Relaxed crystal structures

Fe2Ni5Cu (P4/mmm), relaxed in r2SCAN:
{"group": "P4/mmm", "cell": {"a": 5.045, "c": 3.45}, "sites": [["Fe", "2f", 0, 0.5, 0], ["Cu", "1a", 0, 0, 0], ["Ni", "1c", 0.5, 0.5, 0], ["Ni", "4k", 0.2523, 0.2523, 0.5]]}

Co2FeGa (Fm-3m), relaxed in PBEsol:
{"group": "Fm-3m", "cell": {"a": 5.636}, "sites": [["Fe", "4a", 0, 0, 0], ["Ga", "4b", 0.5, 0.5, 0.5], ["Co", "8c", 0.25, 0.25, 0.25]]}

FeCo2Zn (Fm-3m), relaxed in PBEsol:
{"group": "Fm-3m", "cell": {"a": 5.608}, "sites": [["Fe", "4a", 0, 0, 0], ["Zn", "4b", 0.5, 0.5, 0.5], ["Co", "8c", 0.25, 0.25, 0.25]]}

Co2FeAl (Fm-3m), relaxed in PBEsol:
{"group": "Fm-3m", "cell": {"a": 5.627}, "sites": [["Fe", "4a", 0, 0, 0], ["Al", "4b", 0.5, 0.5, 0.5], ["Co", "8c", 0.25, 0.25, 0.25]]}

Fe2Co5Ga (P4/mmm), relaxed in PBEsol:
{"group": "P4/mmm", "cell": {"a": 3.922, "c": 5.702}, "sites": [["Ga", "1a", 0, 0, 0], ["Co", "1d", 0.5, 0.5, 0.5], ["Fe", "1c", 0.5, 0.5, 0], ["Fe", "1b", 0, 0, 0.5], ["Co", "4i", 0, 0.5, 0.2536]]}
